Relaxed structures: Al(111) on Mg-ended KMgF3(001) (cubic perovskite structure)

The metal film is strained to fit the substrate, and the learned potential PET-MAD placed it. DFT then relaxed the substrate's upper half and the film's two nearest planes, with the rest of the film rigid.

The substrate's slab alone (45 F, 15 K and 15 Mg atoms), relaxed in r2SCAN+rVV10:
75
Lattice="3.9621 3.9621 0 -11.8864 7.9243 0 0 0 31.1253" pbc="T T F"
F -1.981 1.981 5.5
F 1.981 1.981 5.5
F -5.943 5.943 5.5
F -1.981 5.943 5.5
F -5.943 9.905 5.5
K 0 0 5.567
K -3.962 3.962 5.567
K 0.001 3.962 5.567
K -7.924 7.924 5.567
K -3.962 7.924 5.567
Mg -1.981 1.981 7.466
F 0 1.981 7.494
Mg 1.981 1.981 7.466
F -5.943 3.962 7.494
F -1.981 3.962 7.494
F 1.981 3.962 7.494
F -7.924 5.943 7.494
Mg -5.943 5.943 7.466
F -3.962 5.943 7.494
Mg -1.981 5.943 7.466
F 0 5.943 7.494
F -9.905 7.924 7.494
F -5.943 7.924 7.494
F -7.924 9.905 7.494
Mg -5.943 9.905 7.466
K 0 0 9.465
F -1.981 1.981 9.465
F 1.981 1.981 9.465
K -3.962 3.962 9.465
K 0 3.962 9.465
F -5.943 5.943 9.465
F -1.981 5.943 9.465
K -7.924 7.924 9.465
K -3.962 7.924 9.465
F -5.943 9.905 9.465
Mg -1.981 1.981 11.44
Mg 1.981 1.981 11.44
Mg -5.943 5.943 11.44
Mg -1.981 5.943 11.44
Mg -5.943 9.905 11.44
F 0 1.981 11.456
F -5.943 3.962 11.456
F -1.981 3.962 11.456
F 1.981 3.962 11.456
F -7.924 5.943 11.456
F -3.962 5.943 11.456
F 0 5.943 11.456
F -9.905 7.924 11.456
F -5.943 7.924 11.456
F -7.924 9.905 11.456
F -1.981 1.981 13.423
F 1.981 1.981 13.423
F -5.943 5.943 13.423
F -1.981 5.943 13.423
F -5.943 9.905 13.423
K 0 0 13.481
K -3.962 3.962 13.481
K 0 3.962 13.481
K -7.924 7.924 13.481
K -3.962 7.924 13.481
Mg -1.981 1.981 15.359
Mg 1.981 1.981 15.359
Mg -5.943 5.943 15.359
Mg -1.981 5.943 15.359
Mg -5.943 9.905 15.359
F 0 1.981 15.472
F -5.943 3.962 15.472
F -1.981 3.962 15.472
F 1.981 3.962 15.472
F -7.924 5.943 15.472
F -3.962 5.943 15.472
F 0 5.943 15.472
F -9.906 7.924 15.472
F -5.943 7.924 15.472
F -7.924 9.905 15.472

The strained film alone (48 Al atoms), relaxed in r2SCAN+rVV10:
48
Lattice="3.9621 3.9621 0 -11.8864 7.9243 0 0 0 31.1253" pbc="T T F"
Al -0.095 1.223 17.496
Al -2.736 1.884 17.496
Al 1.886 3.204 17.496
Al -0.755 3.865 17.496
Al -3.396 4.525 17.496
Al -6.038 5.185 17.496
Al -8.679 5.846 17.496
Al -1.415 6.506 17.496
Al -4.057 7.166 17.496
Al -6.698 7.827 17.496
Al -9.34 8.487 17.496
Al -7.359 10.468 17.496
Al 0.35 2.76 19.875
Al -2.292 3.42 19.875
Al -4.933 4.081 19.875
Al 2.331 4.741 19.875
Al -0.311 5.401 19.875
Al -2.952 6.062 19.875
Al -5.594 6.722 19.875
Al -8.235 7.383 19.875
Al -10.876 8.043 19.875
Al -3.613 8.703 19.875
Al -6.254 9.364 19.875
Al -8.895 10.024 19.875
Al 1.463 1.642 22.256
Al -1.178 2.302 22.256
Al -3.819 2.962 22.256
Al 3.444 3.623 22.256
Al 0.803 4.283 22.256
Al -1.838 4.943 22.256
Al -4.48 5.604 22.256
Al -7.121 6.264 22.256
Al -9.763 6.924 22.256
Al -2.499 7.585 22.256
Al -5.14 8.245 22.256
Al -7.782 8.905 22.256
Al -0.077 1.201 24.559
Al -2.719 1.862 24.559
Al 1.904 3.182 24.559
Al -0.738 3.843 24.559
Al -3.379 4.503 24.559
Al -6.021 5.163 24.559
Al -8.662 5.824 24.559
Al -1.398 6.484 24.559
Al -4.04 7.144 24.559
Al -6.681 7.805 24.559
Al -9.322 8.465 24.559
Al -7.341 10.446 24.559
